Relaxed structures: Fm-3m NaCl(110) on P63mc ZnO(11-20)

4 cells of NaCl(110) on 3 of ZnO(11-20), with [001] along [1-100]; the film is strained by +0.8% and −0.6% in the plane and +0.2% along its normal. The learned potential PET-MAD placed the film on the substrate, for up to three pairs of terminations. DFT then relaxed up to 6 Å on each side of the interface, with the rest of the substrate held and the rest of the film rigid, and the same atoms of each slab alone.

The interface (40 Cl, 40 Na, 84 O and 84 Zn atoms), relaxed in r2SCAN+rVV10:
248
Lattice="0 5.5981 0 -15.6056 0 0 0 0 53.76" pbc="T T F"
O -12.363 0.98 6.528
O -7.161 0.98 6.528
O -1.959 0.98 6.528
O -14.964 4.628 6.53
O -9.762 4.628 6.53
O -4.56 4.628 6.53
Zn -10.541 0.711 6.773
Zn -5.339 0.711 6.773
Zn -0.137 0.711 6.773
Zn -13.14 4.895 6.776
Zn -7.938 4.895 6.776
Zn -2.737 4.895 6.776
O -14.975 1.843 8.149
O -9.773 1.843 8.149
O -4.571 1.843 8.149
Zn -13.005 1.911 8.098
Zn -7.803 1.911 8.098
Zn -2.601 1.911 8.098
Zn -10.404 3.692 8.097
Zn -5.202 3.692 8.097
Zn 0 3.692 8.097
O -12.373 3.761 8.148
O -7.171 3.761 8.148
O -1.97 3.761 8.148
O -12.387 0.95 9.746
O -7.186 0.95 9.746
O -1.984 0.95 9.746
O -14.988 4.651 9.747
O -9.786 4.651 9.747
O -4.584 4.651 9.747
Zn -10.413 0.916 9.78
Zn -5.211 0.916 9.78
Zn -0.009 0.916 9.78
Zn -13.013 4.683 9.781
Zn -7.811 4.683 9.781
Zn -2.61 4.683 9.781
O -14.978 1.866 11.369
Zn -13.003 1.866 11.369
O -9.776 1.866 11.369
Zn -7.801 1.866 11.369
O -4.574 1.866 11.369
Zn -2.599 1.866 11.369
Zn -15.604 3.732 11.369
O -12.377 3.732 11.369
Zn -10.402 3.732 11.369
O -7.175 3.732 11.369
Zn -5.2 3.732 11.369
O -1.974 3.732 11.369
Zn -15.604 0.933 12.985
O -12.377 0.933 12.985
Zn -10.402 0.933 12.985
O -7.175 0.933 12.985
Zn -5.2 0.933 12.985
O -1.974 0.933 12.985
O -14.978 4.665 12.985
Zn -13.003 4.665 12.985
O -9.776 4.665 12.985
Zn -7.801 4.665 12.985
O -4.574 4.665 12.985
Zn -2.599 4.665 12.985
O -14.978 1.866 14.601
Zn -13.003 1.866 14.601
O -9.776 1.866 14.601
Zn -7.801 1.866 14.601
O -4.574 1.866 14.601
Zn -2.599 1.866 14.601
Zn -15.604 3.732 14.601
O -12.377 3.732 14.601
Zn -10.402 3.732 14.601
O -7.175 3.732 14.601
Zn -5.2 3.732 14.601
O -1.974 3.732 14.601
Zn -15.604 0.933 16.217
O -12.377 0.933 16.217
Zn -10.402 0.933 16.217
O -7.175 0.933 16.217
Zn -5.2 0.933 16.217
O -1.974 0.933 16.217
O -14.978 4.665 16.217
Zn -13.003 4.665 16.217
O -9.776 4.665 16.217
Zn -7.801 4.665 16.217
O -4.574 4.665 16.217
Zn -2.599 4.665 16.217
O -14.978 1.866 17.833
Zn -13.003 1.866 17.833
O -9.776 1.866 17.833
Zn -7.801 1.866 17.833
O -4.574 1.866 17.833
Zn -2.599 1.866 17.833
Zn -15.604 3.732 17.833
O -12.377 3.732 17.833
Zn -10.402 3.732 17.833
O -7.175 3.732 17.833
Zn -5.2 3.732 17.833
O -1.974 3.732 17.833
Zn -15.604 0.933 19.449
O -12.377 0.933 19.449
Zn -10.402 0.933 19.449
O -7.175 0.933 19.449
Zn -5.2 0.933 19.449
O -1.974 0.933 19.449
O -14.978 4.665 19.449
Zn -13.003 4.665 19.449
O -9.776 4.665 19.449
Zn -7.801 4.665 19.449
O -4.574 4.665 19.449
Zn -2.599 4.665 19.449
O -14.978 1.866 21.065
Zn -13.003 1.866 21.065
O -9.776 1.866 21.065
Zn -7.801 1.866 21.065
O -4.574 1.866 21.065
Zn -2.599 1.866 21.065
Zn -15.604 3.732 21.065
O -12.377 3.732 21.065
Zn -10.402 3.732 21.065
O -7.175 3.732 21.065
Zn -5.2 3.732 21.065
O -1.974 3.732 21.065
O -12.359 0.925 22.654
O -7.179 0.925 22.678
Zn -5.206 0.927 22.666
O -1.97 0.913 22.668
Zn 0 0.941 22.684
Zn -10.384 0.953 22.694
Zn -2.581 4.645 22.695
O -14.982 4.673 22.678
Zn -13.009 4.67 22.667
O -9.773 4.684 22.668
Zn -7.803 4.657 22.684
O -4.557 4.672 22.655
Zn -13.002 1.886 24.213
Zn -5.199 3.709 24.213
O -4.583 1.849 24.282
Zn -2.611 1.815 24.282
O -14.973 1.879 24.298
O -9.78 1.919 24.299
Zn -7.808 1.855 24.288
O -12.386 3.746 24.282
O -7.17 3.718 24.298
O -1.977 3.677 24.299
Zn -0.005 3.742 24.288
Zn -10.414 3.781 24.282
O -12.355 0.928 25.835
O -4.553 4.667 25.836
O -1.966 0.814 25.867
O -7.188 0.884 25.895
Zn -5.216 0.9 25.917
Zn -0.014 0.974 25.946
Zn -7.817 4.623 25.945
O -14.991 4.713 25.895
Zn -13.019 4.695 25.918
O -9.769 4.782 25.867
Zn -10.387 1.05 25.974
Zn -2.585 4.546 25.974
Zn -13.166 2.083 27.101
Zn -5.364 3.51 27.102
Zn -7.895 1.805 27.448
Zn -2.674 1.768 27.373
O -4.566 1.878 27.449
O -12.369 3.715 27.45
Zn -10.477 3.828 27.371
Zn -0.092 3.792 27.447
O -14.995 1.974 27.499
O -9.791 2.03 27.546
O -7.192 3.622 27.499
O -1.989 3.567 27.546
Cl -7.036 0.719 29.484
Cl -14.838 4.881 29.483
Cl -2.67 0.592 29.559
Na -10.623 2.126 29.637
Na -2.816 3.474 29.639
Cl -10.473 5.006 29.558
Na -14.892 2.039 29.717
Na -7.096 3.566 29.717
Na -4.874 0.501 31.257
Na -12.677 5.098 31.258
Cl -12.717 2.329 31.393
Cl -4.915 3.271 31.39
Na -8.787 0.057 31.596
Na -0.983 5.543 31.596
Cl -8.825 2.82 31.669
Cl -1.021 2.78 31.669
Cl -6.801 0.107 33.446
Cl -14.604 5.492 33.446
Cl -2.989 0.093 33.459
Na -14.619 2.696 33.478
Na -10.802 2.706 33.483
Na -6.816 2.903 33.476
Na -3 2.894 33.481
Cl -10.792 5.506 33.459
Na -12.705 0.001 35.441
Na -8.803 0.001 35.441
Na -4.902 0.001 35.441
Na -1.001 0.001 35.441
Cl -12.705 2.8 35.441
Cl -8.803 2.8 35.441
Cl -4.902 2.8 35.441
Cl -1.001 2.8 35.441
Cl -14.655 0.001 37.408
Cl -10.754 0.001 37.408
Cl -6.853 0.001 37.408
Cl -2.951 0.001 37.408
Na -14.655 2.8 37.408
Na -10.754 2.8 37.408
Na -6.853 2.8 37.408
Na -2.951 2.8 37.408
Na -12.705 0.001 39.376
Na -8.803 0.001 39.376
Na -4.902 0.001 39.376
Na -1.001 0.001 39.376
Cl -12.705 2.8 39.376
Cl -8.803 2.8 39.376
Cl -4.902 2.8 39.376
Cl -1.001 2.8 39.376
Cl -14.655 0.001 41.343
Cl -10.754 0.001 41.343
Cl -6.853 0.001 41.343
Cl -2.951 0.001 41.343
Na -14.655 2.8 41.343
Na -10.754 2.8 41.343
Na -6.853 2.8 41.343
Na -2.951 2.8 41.343
Na -12.708 0.002 43.28
Na -8.806 0.002 43.28
Na -4.905 0.002 43.28
Na -1.004 0.002 43.28
Cl -12.704 2.8 43.327
Cl -8.803 2.8 43.327
Cl -4.901 2.8 43.327
Cl -1 2.8 43.327
Cl -14.657 0.001 45.257
Cl -10.755 0.001 45.257
Cl -6.854 0.001 45.257
Cl -2.953 0.001 45.257
Na -14.65 2.803 45.349
Na -10.748 2.803 45.349
Na -6.847 2.803 45.349
Na -2.945 2.803 45.349
Na -12.709 0.004 47.074
Na -8.808 0.004 47.074
Na -4.907 0.004 47.074
Na -1.005 0.004 47.074
Cl -12.7 2.799 47.269
Cl -8.799 2.799 47.269
Cl -4.897 2.799 47.269
Cl -0.996 2.799 47.269

The strained slab of Fm-3m NaCl(110) alone (40 Cl and 40 Na atoms), relaxed in r2SCAN+rVV10:
80
Lattice="0 5.5981 0 -15.6056 0 0 0 0 32" pbc="T T F"
Cl -14.649 0.008 7.122
Cl -10.748 0 7.124
Cl -6.847 0.002 7.127
Cl -2.948 5.591 7.124
Na -14.655 2.818 7.312
Na -10.753 2.807 7.313
Na -6.852 2.809 7.318
Na -2.954 2.793 7.316
Na -12.7 0.007 9.037
Na -8.799 0 9.038
Na -4.896 0.002 9.04
Na -0.996 0.001 9.035
Cl -12.704 2.803 9.136
Cl -8.803 2.8 9.138
Cl -4.9 2.798 9.139
Cl -0.997 2.799 9.134
Cl -10.752 0.002 11.071
Cl -2.946 0.001 11.069
Na -14.653 2.79 11.11
Na -10.753 2.8 11.115
Na -6.851 2.796 11.114
Na -2.947 2.799 11.115
Cl -14.652 5.597 11.069
Cl -6.85 5.597 11.072
Na -12.701 0.002 13.051
Na -8.8 0.002 13.051
Na -4.898 0.002 13.051
Na -0.997 0.002 13.051
Cl -12.701 2.801 13.051
Cl -8.8 2.801 13.051
Cl -4.898 2.801 13.051
Cl -0.997 2.801 13.051
Cl -14.652 0.002 15.018
Cl -10.75 0.002 15.018
Cl -6.849 0.002 15.018
Cl -2.948 0.002 15.018
Na -14.652 2.801 15.018
Na -10.75 2.801 15.018
Na -6.849 2.801 15.018
Na -2.948 2.801 15.018
Na -12.701 0.002 16.985
Na -8.8 0.002 16.985
Na -4.898 0.002 16.985
Na -0.997 0.002 16.985
Cl -12.701 2.801 16.985
Cl -8.8 2.801 16.985
Cl -4.898 2.801 16.985
Cl -0.997 2.801 16.985
Cl -14.652 0.002 18.953
Cl -10.75 0.002 18.953
Cl -6.849 0.002 18.953
Cl -2.948 0.002 18.953
Na -14.652 2.801 18.953
Na -10.75 2.801 18.953
Na -6.849 2.801 18.953
Na -2.948 2.801 18.953
Na -12.704 0.002 20.89
Na -8.803 0.002 20.89
Na -4.901 0.002 20.89
Na -1 0.002 20.89
Cl -12.7 2.8 20.936
Cl -8.799 2.8 20.936
Cl -4.897 2.8 20.936
Cl -0.996 2.8 20.936
Cl -14.653 0.002 22.866
Cl -10.752 0.002 22.866
Cl -6.85 0.002 22.866
Cl -2.949 0.002 22.866
Na -14.646 2.803 22.958
Na -10.745 2.803 22.958
Na -6.843 2.803 22.958
Na -2.942 2.803 22.958
Na -12.706 0.005 24.684
Na -8.804 0.005 24.684
Na -4.903 0.005 24.684
Na -1.001 0.005 24.684
Cl -12.696 2.8 24.878
Cl -8.795 2.8 24.878
Cl -4.894 2.8 24.878
Cl -0.992 2.8 24.878
